Relaxed structures: R-3m Sb2Te3(0001) on Cm ScAl3N4(010) [wurtzite (11-20)]

7 cells of Sb2Te3(0001) on 2 of ScAl3N4(010), with [5-4-10] along [001]; the film is strained by +3.0% and −1.3% in the plane and −1.1% along its normal. The learned potential PET-MAD placed the film on the substrate, for up to three pairs of terminations. DFT then relaxed up to 6 Å on each side of the interface, with the rest of the substrate held and the rest of the film rigid, and the same atoms of each slab alone.

The interface (72 Al, 96 N, 42 Sb, 24 Sc and 63 Te atoms), relaxed in r2SCAN+rVV10:
297
Lattice="-11.1839 0 0 -5.5923 -10.1111 0 0 0 61.44" pbc="T T F"
Sc -8.468 -5.122 6.62
Sc -2.876 -5.122 6.62
N -6.631 -0.705 6.701
N -1.039 -0.705 6.701
N -12.135 -5.64 6.904
N -6.543 -5.64 6.904
N -13.919 -8.177 6.986
N -8.327 -8.177 6.986
N -8.405 -3.184 6.981
N -2.813 -3.184 6.981
Al -13.763 -9.981 7.07
Al -8.171 -9.981 7.07
Al -12.369 -2.451 7.105
Al -6.777 -2.451 7.105
Al -12.293 -7.402 7.197
Al -6.701 -7.402 7.197
N -9.457 -5.697 8.315
N -3.865 -5.697 8.315
Sc -11.158 -0.051 8.296
Sc -5.566 -0.051 8.296
Al -14.947 -7.564 8.441
Al -9.355 -7.564 8.441
Al -11.202 -5.015 8.393
Al -5.61 -5.015 8.393
N -11.183 -3.051 8.448
N -5.591 -3.051 8.448
Al -9.316 -2.51 8.436
Al -3.724 -2.51 8.436
N -9.179 -0.597 8.434
N -3.587 -0.597 8.434
N -11.178 -8.078 8.492
N -5.586 -8.078 8.492
Al -13.936 -10.076 10.04
Al -8.344 -10.076 10.04
N -13.956 -8.103 10.045
N -8.364 -8.103 10.045
N -12.001 -5.588 10.037
N -6.409 -5.588 10.037
Sc -8.412 -5.071 9.972
Sc -2.82 -5.071 9.972
N -6.603 -0.631 9.973
N -1.012 -0.631 9.973
Al -12.09 -7.496 10.082
Al -6.498 -7.496 10.082
N -8.4 -2.994 10.06
N -2.808 -2.994 10.06
Al -12.14 -2.508 10.066
Al -6.548 -2.508 10.066
N -11.182 -8.033 11.626
N -5.59 -8.033 11.626
Al -14.914 -7.567 11.626
Al -9.322 -7.567 11.626
N -9.426 -5.697 11.626
N -3.834 -5.697 11.626
Al -11.147 -5.003 11.626
Al -5.555 -5.003 11.626
N -11.145 -3.044 11.626
N -5.553 -3.044 11.626
Al -9.278 -2.43 11.626
Al -3.686 -2.43 11.626
N -9.187 -0.528 11.626
N -3.595 -0.528 11.626
Sc -11.183 -0.002 11.626
Sc -5.591 -0.002 11.626
Al -13.943 -10.059 13.227
Al -8.351 -10.059 13.227
N -13.941 -8.099 13.227
N -8.349 -8.099 13.227
Al -12.074 -7.486 13.227
Al -6.482 -7.486 13.227
N -11.983 -5.584 13.227
N -6.391 -5.584 13.227
Sc -13.979 -5.057 13.227
Sc -8.387 -5.057 13.227
N -8.386 -2.977 13.227
N -2.794 -2.977 13.227
Al -12.117 -2.511 13.227
Al -6.525 -2.511 13.227
N -6.63 -0.641 13.227
N -1.038 -0.641 13.227
N -11.182 -8.033 14.828
N -5.59 -8.033 14.828
Al -14.914 -7.567 14.828
Al -9.322 -7.567 14.828
N -9.426 -5.697 14.828
N -3.834 -5.697 14.828
Al -11.147 -5.003 14.828
Al -5.555 -5.003 14.828
N -11.145 -3.044 14.828
N -5.553 -3.044 14.828
Al -9.278 -2.43 14.828
Al -3.686 -2.43 14.828
N -9.187 -0.528 14.828
N -3.595 -0.528 14.828
Sc -11.183 -0.002 14.828
Sc -5.591 -0.002 14.828
Al -13.943 -10.059 16.428
Al -8.351 -10.059 16.428
N -13.941 -8.099 16.428
N -8.349 -8.099 16.428
Al -12.074 -7.486 16.428
Al -6.482 -7.486 16.428
N -11.983 -5.584 16.428
N -6.391 -5.584 16.428
Sc -13.979 -5.057 16.428
Sc -8.387 -5.057 16.428
N -8.386 -2.977 16.428
N -2.794 -2.977 16.428
Al -12.117 -2.511 16.428
Al -6.525 -2.511 16.428
N -6.63 -0.641 16.428
N -1.038 -0.641 16.428
N -11.182 -8.033 18.029
N -5.59 -8.033 18.029
Al -14.914 -7.567 18.029
Al -9.322 -7.567 18.029
N -9.426 -5.697 18.029
N -3.834 -5.697 18.029
Al -11.147 -5.003 18.029
Al -5.555 -5.003 18.029
N -11.145 -3.044 18.029
N -5.553 -3.044 18.029
Al -9.278 -2.43 18.029
Al -3.686 -2.43 18.029
N -9.187 -0.528 18.029
N -3.595 -0.528 18.029
Sc -11.183 -0.002 18.029
Sc -5.591 -0.002 18.029
Al -13.942 -10.053 19.626
Al -8.345 -10.064 19.632
N -13.949 -8.087 19.623
N -8.359 -8.094 19.621
Al -12.08 -7.498 19.616
Al -6.49 -7.5 19.61
N -11.986 -5.591 19.632
N -6.398 -5.592 19.624
N -8.377 -3.004 19.595
N -2.785 -3.003 19.604
Al -12.12 -2.501 19.62
Al -6.528 -2.501 19.611
Sc -13.984 -5.08 19.662
Sc -8.395 -5.082 19.662
N -6.616 -0.625 19.655
N -1.014 -0.624 19.669
Al -9.289 -2.446 21.147
N -11.202 -8.065 21.187
N -5.609 -8.062 21.177
Al -14.95 -7.564 21.193
Al -9.357 -7.576 21.195
Al -11.154 -5.016 21.233
Al -5.563 -5.007 21.217
N -11.158 -3.048 21.204
N -5.566 -3.042 21.192
Al -3.693 -2.462 21.175
N -3.595 -0.56 21.207
N -9.2 -0.542 21.192
N -9.418 -5.698 21.307
N -3.826 -5.686 21.307
Sc -11.199 -0.031 21.345
Sc -5.596 -0.03 21.31
N -8.381 -3.037 22.736
Al -14.002 -10.06 22.833
Al -8.397 -10.1 22.848
N -13.981 -8.101 22.805
N -8.384 -8.142 22.782
Al -12.109 -7.568 22.807
Al -6.54 -7.558 22.773
N -11.989 -5.665 22.838
N -6.42 -5.652 22.805
N -2.796 -3.061 22.778
Al -12.156 -2.545 22.826
Al -6.563 -2.505 22.794
N -6.685 -0.644 22.921
Sc -13.976 -5.131 22.99
Sc -8.384 -5.106 22.968
N -1.084 -0.687 22.974
Al -9.508 -2.342 24.012
Al -3.894 -2.386 24.116
N -5.633 -8.241 24.207
Al -9.51 -7.588 24.186
Al -15.17 -7.54 24.166
Al -5.465 -4.944 24.234
N -11.089 -3.2 24.241
N -5.547 -3.133 24.232
N -11.186 -8.226 24.258
Al -10.996 -5.008 24.264
N -9.396 -0.574 24.269
N -3.775 -0.598 24.311
N -9.398 -5.821 24.603
N -3.899 -5.77 24.593
Sc -5.697 -0.062 24.611
Sc -0.123 -0.046 24.669
Te -8.2 -9.098 26.835
Te -7.372 -4.867 26.845
Te -11.461 -6.245 26.996
Te -3.324 -3.407 26.996
Te -15.287 -7.823 27.132
Te -10.625 -1.854 27.183
Te -6.723 -0.622 27.3
Sb -6.708 -7.229 28.535
Sb -13.77 -5.843 28.716
Sb -5.813 -3.108 28.652
Sb -1.897 -1.482 28.713
Sb -10.639 -8.789 28.795
Sb -9.907 -4.432 28.756
Sb -9.184 -0.005 28.949
Te -9.047 -6.686 30.633
Te -12.231 -3.759 30.631
Te -5.919 -9.547 30.747
Te -12.988 -8.107 30.708
Te -4.287 -0.878 30.704
Te -5.053 -5.269 30.78
Te -8.222 -2.422 30.759
Sb -8.31 -9.065 32.68
Sb -4.316 -7.621 32.68
Sb -11.506 -6.176 32.68
Sb -7.511 -4.732 32.68
Sb -3.517 -3.287 32.68
Sb -10.707 -1.843 32.68
Sb -6.712 -0.399 32.68
Te -14.719 -10.025 34.365
Te -10.725 -8.58 34.365
Te -6.73 -7.136 34.365
Te -13.92 -5.691 34.365
Te -9.925 -4.247 34.365
Te -5.931 -2.802 34.365
Te -1.937 -1.358 34.365
Te -5.856 -9.587 37.353
Te -13.046 -8.142 37.353
Te -9.051 -6.698 37.353
Te -5.057 -5.253 37.353
Te -12.247 -3.809 37.353
Te -8.252 -2.365 37.353
Te -4.258 -0.92 37.353
Sb -8.271 -9.097 39.036
Sb -4.276 -7.652 39.036
Sb -11.466 -6.208 39.036
Sb -7.471 -4.763 39.036
Sb -3.477 -3.319 39.036
Sb -10.667 -1.875 39.036
Sb -6.673 -0.43 39.036
Te -14.683 -10.045 40.992
Te -10.688 -8.601 40.992
Te -6.694 -7.156 40.992
Te -13.884 -5.712 40.992
Te -9.889 -4.267 40.992
Te -5.895 -2.823 40.992
Te -1.901 -1.378 40.992
Sb -5.914 -9.547 42.95
Sb -13.103 -8.102 42.95
Sb -9.109 -6.658 42.95
Sb -5.115 -5.213 42.95
Sb -12.304 -3.769 42.95
Sb -8.31 -2.324 42.95
Sb -4.316 -0.88 42.95
Te -8.328 -9.062 44.635
Te -4.334 -7.617 44.635
Te -11.523 -6.173 44.635
Te -7.529 -4.728 44.635
Te -3.535 -3.284 44.635
Te -10.724 -1.839 44.635
Te -6.73 -0.395 44.635
Te -14.643 -10.068 47.623
Te -10.649 -8.624 47.623
Te -6.655 -7.179 47.623
Te -13.845 -5.735 47.623
Te -9.85 -4.29 47.623
Te -5.856 -2.846 47.623
Te -1.861 -1.401 47.623
Sb -5.874 -9.578 49.306
Sb -13.064 -8.134 49.306
Sb -9.069 -6.689 49.306
Sb -5.075 -5.245 49.306
Sb -12.265 -3.8 49.306
Sb -8.27 -2.356 49.306
Sb -4.276 -0.912 49.306
Te -8.315 -9.063 51.253
Te -4.321 -7.619 51.253
Te -11.511 -6.174 51.253
Te -7.516 -4.73 51.253
Te -3.522 -3.285 51.253
Te -10.712 -1.841 51.253
Te -6.717 -0.397 51.253
Sb -14.74 -9.994 53.214
Sb -10.745 -8.549 53.214
Sb -6.751 -7.105 53.214
Sb -13.941 -5.66 53.214
Sb -9.946 -4.216 53.214
Sb -5.952 -2.772 53.214
Sb -1.958 -1.327 53.214
Te -5.985 -9.501 54.892
Te -13.174 -8.056 54.892
Te -9.18 -6.612 54.892
Te -5.186 -5.168 54.892
Te -12.375 -3.723 54.892
Te -8.381 -2.279 54.892
Te -4.387 -0.834 54.892

The strained slab of R-3m Sb2Te3(0001) alone (42 Sb and 63 Te atoms), relaxed in r2SCAN+rVV10:
105
Lattice="-11.1839 0 0 -5.5923 -10.1111 0 0 0 40.96" pbc="T T F"
Te -8.179 -9.164 6.582
Te -15.371 -7.718 6.583
Te -11.375 -6.274 6.581
Te -7.38 -4.829 6.582
Te -3.386 -3.386 6.58
Te -10.576 -1.941 6.583
Te -6.582 -0.497 6.583
Sb -14.601 -10.108 8.256
Sb -10.606 -8.665 8.257
Sb -6.612 -7.219 8.257
Sb -13.802 -5.775 8.256
Sb -9.807 -4.331 8.256
Sb -5.812 -2.887 8.257
Sb -1.819 -1.442 8.256
Te -5.852 -9.601 10.217
Te -13.041 -8.155 10.216
Te -9.047 -6.711 10.216
Te -5.052 -5.267 10.217
Te -12.242 -3.822 10.217
Te -8.248 -2.378 10.216
Te -4.253 -0.934 10.217
Sb -8.299 -9.081 12.168
Sb -4.305 -7.637 12.168
Sb -11.494 -6.192 12.168
Sb -7.5 -4.748 12.168
Sb -3.506 -3.303 12.168
Sb -10.695 -1.859 12.168
Sb -6.701 -0.415 12.168
Te -14.708 -10.041 13.854
Te -10.713 -8.596 13.854
Te -6.719 -7.152 13.854
Te -13.909 -5.707 13.854
Te -9.914 -4.263 13.854
Te -5.92 -2.818 13.854
Te -1.926 -1.374 13.854
Te -5.845 -9.603 16.841
Te -13.035 -8.158 16.841
Te -9.04 -6.714 16.841
Te -5.046 -5.269 16.841
Te -12.236 -3.825 16.841
Te -8.241 -2.381 16.841
Te -4.247 -0.936 16.841
Sb -8.259 -9.113 18.524
Sb -4.265 -7.668 18.524
Sb -11.455 -6.224 18.524
Sb -7.46 -4.779 18.524
Sb -3.466 -3.335 18.524
Sb -10.656 -1.891 18.524
Sb -6.661 -0.446 18.524
Te -14.671 -10.061 20.48
Te -10.677 -8.617 20.48
Te -6.683 -7.172 20.48
Te -13.872 -5.728 20.48
Te -9.878 -4.283 20.48
Te -5.884 -2.839 20.48
Te -1.889 -1.394 20.48
Sb -5.902 -9.563 22.438
Sb -13.092 -8.118 22.438
Sb -9.098 -6.674 22.438
Sb -5.104 -5.229 22.438
Sb -12.293 -3.785 22.438
Sb -8.299 -2.34 22.438
Sb -4.305 -0.896 22.438
Te -8.317 -9.078 24.123
Te -4.322 -7.633 24.123
Te -11.512 -6.189 24.123
Te -7.518 -4.744 24.123
Te -3.523 -3.3 24.123
Te -10.713 -1.855 24.123
Te -6.719 -0.411 24.123
Te -14.632 -10.084 27.112
Te -10.638 -8.64 27.112
Te -6.644 -7.195 27.112
Te -13.833 -5.751 27.112
Te -9.839 -4.306 27.112
Te -5.845 -2.862 27.112
Te -1.85 -1.417 27.112
Sb -5.863 -9.594 28.794
Sb -13.052 -8.15 28.794
Sb -9.058 -6.705 28.794
Sb -5.064 -5.261 28.794
Sb -12.253 -3.816 28.794
Sb -8.259 -2.372 28.794
Sb -4.265 -0.928 28.794
Te -8.304 -9.079 30.741
Te -4.31 -7.635 30.741
Te -11.499 -6.19 30.741
Te -7.505 -4.746 30.741
Te -3.511 -3.301 30.741
Te -10.7 -1.857 30.741
Te -6.706 -0.413 30.741
Sb -14.728 -10.01 32.703
Sb -10.734 -8.565 32.703
Sb -6.74 -7.121 32.703
Sb -13.929 -5.676 32.703
Sb -9.935 -4.232 32.703
Sb -5.941 -2.788 32.703
Sb -1.947 -1.343 32.703
Te -5.973 -9.517 34.38
Te -13.163 -8.072 34.38
Te -9.169 -6.628 34.38
Te -5.174 -5.184 34.38
Te -12.364 -3.739 34.38
Te -8.37 -2.295 34.38
Te -4.375 -0.85 34.38
